Relaxed surfaces of PtSnTe (Pca21)

Miller indices refer to the conventional cell with roughly a = 6.5 Å, b = 6.5 Å, c = 6.5 Å. A slab's termination, or an adsorbate's site, needn't be the most stable one. Unless it was free, the lattice is the bulk crystal's, which may come from another functional.

A (100) slab (8 Pt, 8 Sn and 8 Te atoms), relaxed in RPBE:
24
Lattice="6.6259 0 0 0 6.6588 0 0 0 25.9553" pbc="T T F"
Te 4.176 4.076 7.097
Sn 5.532 0.549 7.408
Pt 3.322 1.697 8.159
Pt 6.571 4.913 8.191
Te 0.808 2.438 8.631
Sn 2.47 5.84 8.791
Te 4.175 2.576 10.536
Sn 5.741 5.973 10.535
Pt 0.046 1.722 11.323
Pt 3.331 5.073 11.318
Te 0.861 4.236 12.117
Sn 2.494 0.862 12.166
Sn 5.807 0.862 13.789
Te 4.174 4.236 13.838
Pt 3.359 1.722 14.633
Pt 0.018 5.073 14.637
Te 0.862 2.576 15.419
Sn 2.428 5.973 15.421
Sn 5.783 5.84 17.164
Te 4.121 2.438 17.324
Pt 0.009 1.697 17.796
Pt 3.258 4.913 17.764
Sn 2.219 0.549 18.548
Te 0.863 4.076 18.859

A (100) slab with OH added as an adsorbate (1 H, 1 O, 8 Pt, 8 Sn and 8 Te atoms), relaxed in RPBE with the first 12 atoms held:
26
Lattice="6.6259 0 0 0 6.6588 0 0 0 25.9553" pbc="T T F"
Te 4.176 4.076 5.847
Sn 5.532 0.549 6.158
Pt 3.322 1.697 6.909
Pt 6.571 4.913 6.941
Te 0.808 2.438 7.381
Sn 2.47 5.84 7.541
Te 4.175 2.576 9.286
Sn 5.741 5.973 9.285
Pt 0.046 1.722 10.073
Pt 3.331 5.073 10.068
Sn 2.494 0.862 10.916
Te 0.861 4.236 10.867
Sn 5.814 0.86 12.545
Te 4.189 4.231 12.581
Pt 3.362 1.722 13.394
Pt 0.033 5.076 13.4
Te 0.866 2.577 14.164
Sn 2.463 5.965 14.153
Sn 5.807 5.829 15.94
Te 4.156 2.416 16.015
Pt 3.266 4.915 16.484
Pt 0.029 1.673 16.572
Sn 2.281 0.566 17.38
Te 0.899 4.047 17.606
O 2.832 0.649 19.326
H 2.257 1.259 19.819

A (100) slab with O2H added as an adsorbate (1 H, 2 O, 8 Pt, 8 Sn and 8 Te atoms), relaxed in RPBE with the first 12 atoms held:
27
Lattice="6.6259 0 0 0 6.6588 0 0 0 25.9553" pbc="T T F"
Te 4.176 4.076 5.847
Sn 5.532 0.549 6.158
Pt 3.322 1.697 6.909
Pt 6.571 4.913 6.941
Te 0.808 2.438 7.381
Sn 2.47 5.84 7.541
Te 4.175 2.576 9.286
Sn 5.741 5.973 9.285
Pt 0.046 1.722 10.073
Pt 3.331 5.073 10.068
Sn 2.494 0.862 10.916
Te 0.861 4.236 10.867
Sn 5.813 0.863 12.547
Te 4.188 4.234 12.582
Pt 3.362 1.723 13.395
Pt 0.031 5.079 13.396
Te 0.867 2.578 14.167
Sn 2.459 5.967 14.151
Sn 5.807 5.83 15.939
Te 4.159 2.415 16.028
Pt 3.263 4.908 16.475
Pt 0.032 1.68 16.578
Sn 2.284 0.56 17.358
Te 0.895 4.062 17.605
O 2.877 0.539 19.355
O 2.915 1.937 19.828
H 2.175 1.925 20.465
